Relaxed structures from a DFT study of interstitial H in amorphous In-Ga-Zn oxide (In:Ga:Zn = 1:4:1)

They can include metastable forms and reference structures, such as a clean host or a free molecule. Learned potentials proposed many of the starting structures, and made any amorphous part.

A periodic cell (Ga48HIn12O102Zn12, charge +1), relaxed in HSE06:
175
Lattice="12.821 0 0 0 12.821 0 0 0 12.821" pbc="T T T"
O 8.305 12.699 -0.001
O 10.881 1.618 0.2
O 6.03 4.986 0.163
Ga 4.458 1.313 0.317
O 11.85 11.382 0.264
O 0.282 7.786 0.517
O 10.43 8.965 0.498
In 3.64 11.216 0.45
Ga 12.687 1.604 0.65
O 6.264 1.902 0.56
O 8.752 3.78 0.582
O 1.436 4.877 0.599
In 4.552 6.386 0.757
O 2.792 7.425 0.8
O 10.61 6.247 0.853
Zn 7.669 7.389 0.876
Ga 6.909 3.598 0.97
O 3.551 2.863 1.202
O 7.664 9.347 1.178
O 1.671 10.392 1.241
Ga 7.381 0.575 1.377
Ga 11.549 7.74 1.532
O 3.745 0.148 1.618
O 0.655 0.228 1.586
Ga 9.52 5.058 1.726
Ga 1.46 8.629 1.787
Ga 9.34 9.732 1.768
Zn 10.027 2.237 1.915
O 5.924 7.528 1.864
Ga 0.061 11.238 1.856
O 0.011 2.917 2.038
O 4.507 10.193 2.113
Ga 0.585 4.688 2.23
Ga 6.124 9.35 2.233
O 8.268 6.214 2.428
O 8.31 1.676 2.497
O 12.379 9.239 2.455
Zn 2.291 0.872 2.562
O 6.524 12.383 2.626
O 9.409 11.298 2.71
O 6.629 3.861 2.777
O 4.278 5.529 2.829
O 12.472 6.22 2.768
O 10.358 3.955 2.882
Zn 3.537 3.648 3
O 11.019 1.065 3.108
Zn 6.273 5.754 3.055
O 9.982 8.545 3.157
O 1.78 8.033 3.544
Ga 12.5 1.969 3.596
O 1.774 4.462 3.595
Zn 5.161 0.568 3.713
O 12.118 11.414 3.658
Ga 7.788 11.584 3.684
Ga 3.795 10.423 3.826
Ga 7.544 2.649 3.854
O 6.942 9.902 3.858
O 3.632 1.868 3.966
In 3.279 6.777 4.144
Ga 11.332 9.635 4.06
Ga 10.509 12.462 4.117
O 1.14 1.018 4.179
In 8.787 7.097 4.229
O 2.023 10.9 4.157
O 4.3 8.692 4.425
Ga 12.218 6.697 4.496
Ga 10.354 4.143 4.737
O 6.702 6.694 4.726
O 6.432 1.613 4.818
O 10.478 6.073 4.786
O 4.57 11.804 4.775
O 8.796 12.551 4.867
O 12.045 3.095 5.001
O 8.621 3.517 5.048
Ga 0.715 12.197 5.028
O 12.241 8.387 5.137
H 8.654 9.419 5.232
In 1.303 9.309 5.272
Zn 1.113 4.277 5.399
In 6.126 8.748 5.456
Ga 2.87 1.515 5.624
O 10.431 10.335 5.589
O 11.649 0.206 5.675
O 8.371 8.607 5.686
O 2.689 5.812 5.895
O 0.073 5.954 6.148
Ga 6.197 5.817 6.337
O 0.314 10.886 6.318
O 1.909 0.117 6.407
Zn 5.768 2.462 6.404
O 2.321 3.123 6.432
O 5.122 4.344 6.362
Ga 11.541 1.932 6.547
Ga 4.902 12.009 6.571
O 10.48 4.267 6.655
O 2.437 8.366 6.72
In 8.349 0.392 6.846
O 4.384 1.051 6.753
O 7.826 5.366 6.922
O 5.129 9.966 6.922
O 6.704 12.028 6.908
O 9.776 1.859 6.965
Ga 8.772 3.501 7.046
O 5.379 7.34 6.974
Ga 11.362 11.49 6.978
Ga 3.473 4.501 7.178
Ga 11.328 5.738 7.239
In 9.901 8.97 7.21
Ga 1.54 6.809 7.277
O 7.299 2.365 7.629
Ga 4.081 8.53 7.556
O 12.677 2.602 7.776
O 10.032 6.957 7.793
O 9.695 11.935 7.829
Ga 1.282 12.384 8.037
O 12.302 12.677 8.232
Zn 1.759 2.547 8.341
O 11.358 9.983 8.253
O 2.545 5.684 8.38
O 0.391 7.795 8.45
O 8.279 9.569 8.37
Ga 8.598 5.902 8.493
In 6.427 10.76 8.586
O 3.694 3.305 8.719
O 4.498 11.833 8.667
Zn 4.297 1.027 8.772
O 12.086 5.272 8.81
O 1.547 10.75 8.872
O 8.787 4.124 8.955
Ga 0.152 9.536 8.966
O 2.255 0.773 9.191
O 3.803 8.788 9.323
Ga 12.143 3.548 9.357
Ga 7.279 2.978 9.462
Ga 9.271 11.275 9.531
O 7.657 6.863 9.71
O 7.59 12.034 9.731
Ga 11.563 0.502 9.778
O 5.689 1.809 9.896
O 11.072 2.231 9.998
O 1.089 3.521 9.955
Zn 12.424 6.767 9.967
Ga 8.038 8.637 9.979
In 3.263 10.819 10.037
Ga 2.118 5.032 10.054
O 6.164 4.363 10.222
O 6.398 9.41 10.239
Ga 4.556 3.306 10.396
O 10.376 12.252 10.634
O 9.354 9.733 10.715
Ga 4.89 8.57 10.829
O 12.554 9.857 10.843
O 8.105 2.098 10.86
O 1.28 6.422 10.894
O 10.949 7.47 10.944
O 0.116 0.234 10.975
Ga 1.89 0.962 11.076
In 6.875 0.402 11.246
O 10.787 4.627 11.266
Ga 6.684 5.808 11.279
O 3.382 4.545 11.353
O 3.536 1.958 11.533
Ga 10.921 9.21 11.549
In 9.821 2.894 11.578
O 5.305 7.032 11.643
O 2.206 11.91 11.649
O 3.939 9.835 11.738
Ga 0.333 11.391 11.746
Ga 10.085 6.151 11.877
O 8.254 6.451 12.149
O 5.149 12.577 12.242
O 1.159 2.179 12.338
Ga 2.485 3.443 12.641
Zn 10.223 12.524 12.573
Ga 1.45 6.573 12.667

A periodic cell (Ga48HIn12O102Zn12, charge +1), relaxed in r2SCAN:
175
Lattice="12.821 0 0 0 12.821 0 0 0 12.821" pbc="T T T"
O 6.012 4.951 0.095
O 10.872 1.581 0.233
Ga 4.461 1.272 0.311
O 11.875 11.38 0.271
O 6.261 1.875 0.548
O 0.256 7.795 0.516
O 10.445 8.942 0.493
In 3.636 11.194 0.474
Ga 12.689 1.602 0.649
O 8.758 3.793 0.558
O 1.409 4.873 0.621
In 4.518 6.348 0.705
O 10.641 6.202 0.827
O 2.774 7.428 0.8
Zn 7.708 7.359 0.845
Ga 6.915 3.587 0.907
O 7.675 9.322 1.148
O 1.702 10.384 1.237
O 3.425 2.76 1.274
Ga 7.411 0.558 1.376
O 0.732 0.257 1.558
Ga 11.534 7.72 1.568
O 3.826 0.125 1.676
Ga 9.525 5.058 1.732
O 5.934 7.472 1.794
Ga 1.456 8.621 1.801
Ga 9.35 9.705 1.755
Ga 0.13 11.278 1.847
Zn 10.068 2.192 1.964
O 12.789 2.895 2.06
O 4.513 10.143 2.112
Ga 6.118 9.278 2.199
Ga 0.557 4.672 2.256
O 8.288 6.23 2.435
Zn 2.354 1.034 2.486
O 8.31 1.7 2.486
O 12.417 9.25 2.451
O 6.572 12.334 2.612
O 6.577 3.877 2.709
O 9.44 11.262 2.746
O 4.249 5.52 2.794
O 12.46 6.231 2.78
O 10.347 3.934 2.883
Zn 3.544 3.675 3.034
Zn 6.262 5.771 3.006
O 10.049 8.505 3.101
O 10.988 1.012 3.199
Ga 12.496 1.93 3.636
O 1.752 4.42 3.61
O 1.776 8.01 3.569
O 12.258 11.462 3.635
Zn 5.18 0.543 3.651
Ga 7.788 11.427 3.651
Ga 7.536 2.751 3.796
O 6.953 9.796 3.81
Ga 3.861 10.39 3.851
O 3.726 1.91 3.987
Ga 11.357 9.675 3.996
O 1.212 1.051 4.164
In 3.333 6.796 4.176
O 2.093 10.872 4.168
Ga 10.552 12.373 4.243
In 8.764 7.156 4.264
Ga 12.202 6.73 4.511
O 4.372 8.674 4.46
Ga 10.357 4.171 4.736
O 6.619 6.629 4.693
H 8.071 0.589 4.753
O 6.554 1.567 4.768
O 10.476 6.079 4.792
O 4.644 11.8 4.755
O 8.634 12.603 4.88
O 12.043 3.109 5.01
O 8.601 3.57 5.029
Ga 0.825 12.184 4.973
O 12.164 8.435 5.165
In 1.29 9.297 5.272
Zn 1.089 4.279 5.41
O 10.455 10.635 5.384
In 6.24 8.721 5.52
Ga 2.884 1.538 5.606
O 11.671 0.269 5.714
O 8.32 8.43 5.796
O 2.699 5.78 5.901
O 0.072 5.974 6.147
Zn 5.798 2.433 6.33
O 5.115 4.288 6.345
Ga 6.173 5.788 6.313
O 0.356 10.917 6.304
O 1.983 0.096 6.389
O 2.289 3.11 6.451
Ga 11.489 1.989 6.573
Ga 4.908 12.015 6.563
O 4.418 1.069 6.733
O 10.479 4.259 6.668
O 2.451 8.347 6.704
O 7.796 5.327 6.933
O 5.144 9.967 6.928
O 6.717 12.029 6.899
O 9.702 1.865 6.958
Ga 8.744 3.538 7.04
O 5.376 7.299 7.013
Ga 11.418 11.532 6.955
In 9.794 9.029 7.05
Ga 3.473 4.471 7.191
Ga 11.308 5.765 7.242
Ga 1.555 6.79 7.273
In 8.266 0.437 7.372
Ga 4.093 8.519 7.541
O 7.258 2.394 7.677
O 12.616 2.608 7.837
O 10.033 6.991 7.82
O 9.772 11.938 7.856
Ga 1.321 12.372 8.011
O 11.341 9.927 8.099
Zn 1.691 2.551 8.349
O 12.344 12.636 8.261
O 2.555 5.671 8.396
O 0.419 7.798 8.437
O 8.314 9.662 8.434
Ga 8.594 5.948 8.469
In 6.404 10.763 8.598
O 3.667 3.277 8.741
O 4.502 11.872 8.671
Zn 4.282 1.081 8.75
O 12.114 5.289 8.795
Ga 0.128 9.543 8.901
O 1.556 10.733 8.853
O 8.786 4.165 8.983
O 2.253 0.78 9.187
O 3.849 8.821 9.312
Ga 12.08 3.59 9.442
Ga 7.262 3.056 9.493
Ga 9.299 11.21 9.526
O 7.659 12.199 9.566
O 7.61 6.899 9.68
Ga 11.562 0.49 9.77
O 5.678 1.827 9.915
Zn 12.438 6.797 9.937
O 11.019 2.203 9.996
O 1.061 3.523 9.98
Ga 8.05 8.646 10.006
In 3.264 10.837 10.044
Ga 2.098 5.031 10.069
O 6.115 4.41 10.177
O 6.433 9.486 10.308
Ga 4.535 3.315 10.42
O 10.382 12.222 10.634
Ga 4.91 8.597 10.83
O 9.347 9.735 10.779
O 12.527 9.872 10.786
O 8.076 2.144 10.881
O 1.271 6.435 10.899
O 10.954 7.454 10.922
O 0.098 0.249 10.993
Ga 1.872 0.975 11.07
In 6.869 0.42 11.223
O 10.867 4.577 11.227
Ga 6.691 5.831 11.241
O 3.368 4.557 11.396
O 3.525 1.966 11.565
In 9.826 2.869 11.616
O 5.317 7.046 11.625
Ga 10.941 9.185 11.556
Ga 0.329 11.387 11.722
O 2.202 11.922 11.655
Ga 10.131 6.103 11.849
O 3.915 9.818 11.75
O 8.287 6.42 12.111
O 5.136 12.548 12.2
O 1.118 2.209 12.31
Zn 10.24 12.488 12.573
Ga 2.454 3.439 12.668
Ga 1.418 6.571 12.679
O 8.319 12.695 12.792

A periodic cell (Ga48HIn12O102Zn12, charge +1), relaxed in HSE06:
175
Lattice="12.821 0 0 0 12.821 0 0 0 12.821" pbc="T T T"
O 5.997 4.976 0.124
O 10.869 1.599 0.226
Ga 4.464 1.261 0.299
O 11.889 11.396 0.262
O 0.266 7.775 0.524
O 10.457 8.967 0.49
In 3.632 11.186 0.463
Ga 12.686 1.617 0.639
O 6.247 1.895 0.568
O 8.734 3.81 0.565
O 1.419 4.864 0.627
In 4.527 6.381 0.729
O 2.776 7.423 0.789
Ga 6.9 3.604 0.925
O 10.607 6.233 0.852
Zn 7.704 7.366 0.869
O 7.683 9.329 1.169
O 1.705 10.382 1.245
O 3.421 2.757 1.271
Ga 7.4 0.581 1.377
O 3.792 0.113 1.625
O 0.721 0.277 1.556
Ga 11.538 7.728 1.561
Ga 9.508 5.062 1.739
O 5.931 7.493 1.812
Ga 1.451 8.62 1.801
Ga 9.361 9.706 1.761
Ga 0.142 11.297 1.831
Zn 10.068 2.193 1.972
O 12.762 2.899 2.054
O 4.522 10.158 2.113
Ga 6.124 9.296 2.208
Ga 0.559 4.663 2.256
O 12.419 9.233 2.445
Zn 2.36 1.036 2.478
O 8.304 1.716 2.488
O 8.284 6.238 2.456
O 6.578 12.359 2.623
O 6.577 3.889 2.727
O 9.44 11.26 2.748
O 4.245 5.544 2.816
O 12.473 6.218 2.79
O 10.327 3.94 2.887
Zn 3.543 3.68 3.025
Zn 6.261 5.783 3.027
O 10.054 8.512 3.103
O 10.99 0.998 3.193
Ga 12.494 1.92 3.625
O 1.743 4.376 3.604
O 1.803 8.025 3.564
Ga 7.791 11.434 3.643
O 12.274 11.45 3.617
Zn 5.207 0.555 3.701
Ga 7.543 2.762 3.804
O 6.941 9.817 3.82
Ga 3.874 10.396 3.853
O 3.724 1.895 3.986
Ga 11.374 9.671 3.99
O 1.206 1.043 4.157
In 3.346 6.821 4.191
O 2.111 10.87 4.185
Ga 10.56 12.356 4.231
In 8.778 7.166 4.265
Ga 12.199 6.726 4.511
O 4.384 8.684 4.473
H 8.084 0.59 4.744
Ga 10.353 4.171 4.737
O 6.639 6.639 4.711
O 6.567 1.588 4.787
O 10.475 6.081 4.791
O 4.649 11.799 4.771
O 8.634 12.603 4.874
O 12.025 3.094 4.998
O 8.605 3.569 5.04
Ga 0.832 12.181 4.966
O 12.194 8.434 5.145
In 1.303 9.3 5.268
Zn 1.103 4.286 5.407
O 10.47 10.638 5.366
In 6.251 8.723 5.523
Ga 2.889 1.533 5.606
O 11.666 0.257 5.705
O 8.333 8.45 5.778
O 2.696 5.791 5.892
O 0.067 5.974 6.152
Ga 6.179 5.795 6.322
O 0.363 10.918 6.291
O 1.97 0.107 6.389
Zn 5.804 2.439 6.356
O 2.302 3.111 6.445
O 5.117 4.3 6.356
Ga 11.487 1.973 6.546
Ga 4.919 12.013 6.574
O 4.419 1.063 6.737
O 10.477 4.261 6.664
O 2.448 8.349 6.707
O 5.165 9.966 6.933
Ga 11.417 11.521 6.94
O 6.718 12.046 6.929
O 9.709 1.861 6.959
Ga 8.75 3.533 7.048
O 7.787 5.318 6.953
O 5.375 7.307 7.004
In 9.775 9.023 7.066
Ga 3.473 4.475 7.187
Ga 11.302 5.763 7.242
Ga 1.551 6.795 7.276
In 8.283 0.433 7.353
Ga 4.099 8.527 7.533
O 7.274 2.381 7.688
O 12.624 2.578 7.806
O 10.022 6.985 7.809
O 9.765 11.922 7.855
Ga 1.307 12.365 8.003
O 11.347 9.908 8.06
Zn 1.711 2.536 8.334
O 12.332 12.623 8.257
O 2.544 5.663 8.385
O 8.299 9.659 8.427
Ga 8.594 5.938 8.477
O 0.418 7.784 8.454
In 6.404 10.769 8.608
O 3.676 3.283 8.736
O 4.496 11.853 8.671
Zn 4.286 1.063 8.758
O 12.075 5.27 8.803
O 1.541 10.726 8.845
Ga 0.117 9.531 8.894
O 8.783 4.158 8.98
O 2.249 0.767 9.181
O 3.846 8.819 9.304
Ga 12.1 3.555 9.383
Ga 7.268 3.049 9.502
Ga 9.291 11.217 9.531
O 7.653 12.183 9.587
O 7.623 6.894 9.689
Ga 11.559 0.494 9.763
O 5.682 1.825 9.917
O 1.063 3.514 9.944
O 11.03 2.211 9.997
Zn 12.431 6.765 9.953
Ga 8.04 8.645 9.994
In 3.246 10.822 10.027
Ga 2.101 5.015 10.059
O 6.127 4.396 10.212
O 6.424 9.476 10.292
Ga 4.537 3.306 10.413
O 10.38 12.229 10.628
Ga 4.903 8.598 10.824
O 9.348 9.726 10.754
O 12.508 9.875 10.772
O 8.089 2.134 10.88
O 1.269 6.401 10.906
O 10.95 7.447 10.938
O 0.1 0.248 10.973
Ga 1.874 0.964 11.065
In 6.883 0.418 11.227
O 10.825 4.595 11.27
Ga 6.676 5.834 11.261
O 3.36 4.527 11.379
Ga 10.931 9.179 11.546
O 3.525 1.946 11.56
In 9.823 2.883 11.611
O 5.303 7.053 11.629
O 2.19 11.906 11.633
O 3.921 9.836 11.731
Ga 0.316 11.39 11.698
Ga 10.102 6.119 11.874
O 8.263 6.441 12.123
O 5.169 12.552 12.204
O 1.119 2.207 12.297
Zn 10.239 12.511 12.565
Ga 2.457 3.428 12.665
Ga 1.424 6.556 12.682
O 8.314 12.71 12.805

A periodic cell (Ga48HIn12O102Zn12, charge +1), relaxed in r2SCAN:
175
Lattice="12.821 0 0 0 12.821 0 0 0 12.821" pbc="T T T"
O 8.313 12.684 0.002
O 10.865 1.579 0.189
O 6.043 4.948 0.153
O 11.833 11.357 0.231
Ga 4.451 1.301 0.324
O 0.272 7.79 0.516
O 10.448 8.922 0.507
In 3.641 11.2 0.452
Ga 12.673 1.58 0.642
O 6.276 1.862 0.558
O 8.768 3.77 0.604
O 1.441 4.884 0.594
In 4.529 6.336 0.732
O 2.797 7.442 0.764
O 10.648 6.209 0.857
Zn 7.67 7.347 0.876
Ga 6.92 3.564 0.969
O 3.526 2.832 1.215
O 7.663 9.306 1.161
O 1.679 10.386 1.191
Ga 7.41 0.547 1.405
O 3.774 0.132 1.648
O 0.67 0.202 1.552
Ga 11.556 7.725 1.573
Ga 9.53 5.067 1.754
O 5.913 7.481 1.844
Ga 1.495 8.623 1.767
Ga 9.342 9.695 1.75
Ga 0.065 11.216 1.834
Zn 10.046 2.238 1.91
O 12.798 2.918 2.003
O 4.519 10.172 2.117
Ga 0.585 4.68 2.223
Ga 6.123 9.292 2.239
Zn 2.302 0.872 2.525
O 8.328 1.678 2.511
O 8.266 6.207 2.46
O 12.422 9.264 2.457
O 9.45 11.273 2.674
O 6.556 12.376 2.677
O 6.581 3.8 2.786
O 4.25 5.505 2.808
O 12.507 6.236 2.78
O 10.369 3.946 2.896
Zn 3.545 3.635 3.016
Zn 6.264 5.71 3.037
O 11.05 1.075 3.099
O 10.041 8.505 3.121
O 1.858 8.054 3.525
Ga 12.523 2.007 3.598
O 1.744 4.336 3.586
O 12.16 11.439 3.652
Ga 7.84 11.487 3.677
Zn 5.227 0.567 3.759
O 6.988 9.837 3.831
Ga 3.847 10.434 3.842
Ga 7.571 2.66 3.864
O 3.761 1.893 4.013
Ga 11.334 9.646 4.037
O 1.198 1.06 4.144
O 2.062 10.931 4.13
Ga 10.544 12.466 4.103
In 3.404 6.841 4.178
In 8.744 7.165 4.272
Ga 12.202 6.698 4.51
O 4.387 8.735 4.484
Ga 10.366 4.171 4.748
O 6.586 6.643 4.691
O 10.47 6.083 4.785
O 4.607 11.82 4.797
O 8.821 12.531 4.824
O 6.595 1.564 4.97
O 12.05 3.107 5.018
Ga 0.761 12.214 4.986
O 8.633 3.534 5.061
O 12.238 8.401 5.138
In 1.322 9.313 5.225
Zn 1.116 4.306 5.394
In 6.255 8.761 5.537
Ga 2.88 1.541 5.616
O 10.461 10.393 5.554
O 11.668 0.234 5.663
O 2.682 5.824 5.87
O 8.294 8.35 5.872
O 0.078 5.96 6.153
O 5.094 4.37 6.337
Ga 6.203 5.832 6.334
O 0.36 10.9 6.3
O 1.903 0.148 6.395
Zn 5.69 2.535 6.416
O 2.308 3.138 6.439
In 8.112 0.675 6.561
Ga 11.514 1.956 6.563
Ga 4.902 12.007 6.602
O 10.502 4.271 6.68
O 2.446 8.385 6.705
O 4.392 1.07 6.763
O 7.826 5.357 6.946
Ga 11.411 11.473 6.89
O 6.725 12.038 6.92
O 9.738 1.871 6.989
O 5.375 7.324 7.026
O 5.153 9.979 6.962
Ga 8.78 3.564 7.079
In 9.859 8.905 7.074
Ga 3.456 4.534 7.178
H 9.001 11.323 7.19
Ga 11.354 5.741 7.273
Ga 1.533 6.838 7.263
O 7.251 2.464 7.626
Ga 4.09 8.531 7.552
O 9.549 11.965 7.666
O 12.646 2.584 7.828
O 10.083 6.951 7.881
Ga 1.255 12.402 8.017
O 11.271 10.014 8.199
O 12.243 12.65 8.207
Zn 1.733 2.569 8.333
O 2.532 5.712 8.377
O 0.356 7.831 8.409
O 8.373 9.694 8.433
Ga 8.61 5.932 8.505
In 6.398 10.79 8.632
O 3.683 3.325 8.721
O 4.473 11.864 8.667
Zn 4.273 1.059 8.779
O 12.177 5.28 8.815
Ga 0.085 9.572 8.919
O 1.505 10.771 8.862
O 8.808 4.151 9.001
O 2.23 0.789 9.175
O 3.784 8.79 9.321
Ga 12.13 3.575 9.428
Ga 7.276 3.008 9.476
Ga 9.231 11.22 9.55
O 7.653 6.892 9.712
Ga 11.563 0.524 9.763
O 7.584 12.043 9.77
O 5.682 1.823 9.898
Zn 12.432 6.813 9.945
O 11.043 2.233 10.004
O 1.098 3.513 9.986
Ga 8.06 8.651 10.007
In 3.233 10.81 10.031
Ga 2.111 5.043 10.052
O 6.152 4.391 10.198
O 6.398 9.397 10.237
Ga 4.55 3.327 10.403
O 10.356 12.248 10.561
Ga 4.881 8.555 10.823
O 9.332 9.737 10.818
O 12.535 9.861 10.809
O 8.082 2.13 10.886
O 1.282 6.452 10.876
O 10.953 7.466 10.936
O 0.1 0.236 10.963
Ga 1.878 0.976 11.063
O 10.857 4.608 11.25
In 6.857 0.429 11.27
Ga 6.705 5.809 11.275
O 3.384 4.572 11.37
O 3.529 1.974 11.532
In 9.818 2.9 11.6
O 5.319 7.02 11.641
Ga 10.937 9.199 11.574
O 2.202 11.922 11.639
O 3.929 9.817 11.736
Ga 0.338 11.385 11.728
Ga 10.129 6.129 11.879
O 8.286 6.409 12.154
O 5.111 12.566 12.224
O 1.145 2.176 12.337
Zn 10.216 12.488 12.539
Ga 2.475 3.44 12.64
Ga 1.439 6.581 12.655

A periodic cell (Ga48HIn12O102Zn12, charge +1), relaxed in HSE06:
175
Lattice="12.821 0 0 0 12.821 0 0 0 12.821" pbc="T T T"
O 8.31 12.704 0.013
O 10.865 1.595 0.188
O 6.025 4.972 0.177
O 11.85 11.377 0.23
Ga 4.452 1.291 0.315
In 3.641 11.195 0.445
O 0.28 7.771 0.526
O 10.463 8.95 0.503
Ga 12.674 1.592 0.637
O 6.263 1.881 0.574
O 8.746 3.787 0.611
O 1.447 4.873 0.601
In 4.537 6.372 0.752
O 2.796 7.436 0.756
O 10.611 6.242 0.877
Zn 7.67 7.354 0.896
Ga 6.905 3.581 0.981
O 3.509 2.815 1.218
O 7.675 9.313 1.179
O 1.685 10.385 1.203
Ga 7.399 0.57 1.407
O 3.746 0.121 1.605
O 0.662 0.221 1.559
Ga 11.557 7.735 1.567
Ga 9.515 5.07 1.759
Ga 1.49 8.624 1.768
Ga 9.354 9.696 1.756
Ga 0.077 11.23 1.825
Zn 10.048 2.239 1.921
O 5.913 7.503 1.854
O 12.781 2.918 2.004
O 4.529 10.186 2.119
Ga 0.586 4.672 2.226
Ga 6.131 9.311 2.242
O 12.426 9.259 2.449
Zn 2.31 0.888 2.518
O 8.32 1.697 2.512
O 8.262 6.213 2.478
O 9.455 11.266 2.686
O 6.567 12.397 2.688
O 6.572 3.81 2.797
O 4.245 5.53 2.822
O 12.514 6.223 2.786
O 10.356 3.953 2.896
Zn 3.547 3.642 3.008
O 11.044 1.065 3.105
Zn 6.261 5.722 3.053
O 10.05 8.509 3.121
O 1.875 8.063 3.521
Ga 12.522 1.992 3.592
O 1.74 4.31 3.582
O 12.169 11.43 3.643
Ga 7.844 11.491 3.674
Zn 5.248 0.572 3.802
O 6.974 9.855 3.837
Ga 3.859 10.437 3.845
Ga 7.572 2.677 3.867
O 3.755 1.879 4.011
Ga 11.349 9.643 4.032
O 1.194 1.051 4.143
O 2.08 10.924 4.149
Ga 10.548 12.453 4.105
In 3.404 6.856 4.186
In 8.757 7.167 4.274
Ga 12.201 6.697 4.507
O 4.39 8.736 4.491
Ga 10.364 4.17 4.746
O 6.601 6.647 4.705
O 10.472 6.084 4.782
O 4.614 11.816 4.811
O 8.824 12.516 4.832
O 6.607 1.582 4.983
O 12.033 3.092 5.006
Ga 0.771 12.208 4.983
O 8.631 3.547 5.061
O 12.266 8.4 5.117
In 1.335 9.312 5.223
Zn 1.133 4.314 5.391
In 6.26 8.756 5.532
Ga 2.883 1.536 5.617
O 10.476 10.382 5.552
O 11.666 0.219 5.661
O 8.3 8.368 5.848
O 2.682 5.832 5.864
O 0.076 5.963 6.154
O 5.095 4.378 6.349
Ga 6.204 5.837 6.34
O 0.369 10.899 6.291
O 1.898 0.154 6.397
Zn 5.695 2.539 6.44
O 2.318 3.138 6.435
In 8.114 0.679 6.549
Ga 11.506 1.942 6.535
Ga 4.913 12.006 6.61
O 10.498 4.274 6.672
O 2.445 8.384 6.706
O 4.392 1.066 6.764
Ga 11.42 11.459 6.886
O 6.727 12.062 6.949
O 9.733 1.871 6.963
O 7.816 5.354 6.959
O 5.373 7.331 7.017
O 5.176 9.979 6.962
Ga 8.78 3.566 7.078
In 9.844 8.912 7.07
Ga 3.456 4.535 7.176
H 8.998 11.327 7.209
Ga 11.347 5.742 7.265
Ga 1.532 6.84 7.267
Ga 4.096 8.541 7.543
O 7.261 2.461 7.635
O 9.556 11.957 7.68
O 12.646 2.551 7.799
O 10.075 6.955 7.855
Ga 1.249 12.394 8.013
O 11.281 9.992 8.174
O 12.242 12.633 8.21
Zn 1.748 2.552 8.319
O 2.521 5.7 8.37
O 0.365 7.816 8.429
O 8.369 9.701 8.422
Ga 8.615 5.93 8.505
In 6.4 10.796 8.634
O 3.692 3.328 8.716
O 4.47 11.847 8.665
Zn 4.279 1.043 8.786
O 12.129 5.261 8.819
Ga 0.082 9.558 8.918
O 1.498 10.762 8.858
O 8.804 4.15 8.992
O 2.23 0.777 9.172
O 3.787 8.793 9.312
Ga 12.143 3.541 9.37
Ga 7.282 3.01 9.482
Ga 9.226 11.226 9.556
O 7.671 6.891 9.715
Ga 11.561 0.523 9.757
O 7.577 12.024 9.791
O 5.685 1.824 9.9
O 1.097 3.504 9.948
O 11.052 2.237 10.005
Ga 2.11 5.027 10.044
Zn 12.426 6.78 9.958
Ga 8.055 8.652 9.987
In 3.222 10.8 10.018
O 6.159 4.38 10.228
O 6.394 9.388 10.212
Ga 4.551 3.318 10.396
O 10.354 12.252 10.559
Ga 4.88 8.56 10.814
O 9.335 9.727 10.794
O 12.521 9.862 10.801
O 0.103 0.232 10.945
O 8.093 2.123 10.882
O 1.276 6.417 10.886
O 10.949 7.456 10.948
Ga 1.88 0.963 11.06
In 6.87 0.429 11.273
O 10.813 4.619 11.293
Ga 6.688 5.812 11.292
O 3.373 4.541 11.356
O 3.529 1.954 11.53
In 9.817 2.904 11.597
O 5.305 7.028 11.641
Ga 10.929 9.189 11.561
O 2.193 11.906 11.622
O 3.941 9.837 11.718
Ga 0.327 11.386 11.71
Ga 10.099 6.141 11.899
O 8.261 6.426 12.162
O 5.142 12.57 12.23
O 1.141 2.175 12.321
Zn 10.217 12.509 12.536
Ga 2.475 3.428 12.639
Ga 1.442 6.565 12.66
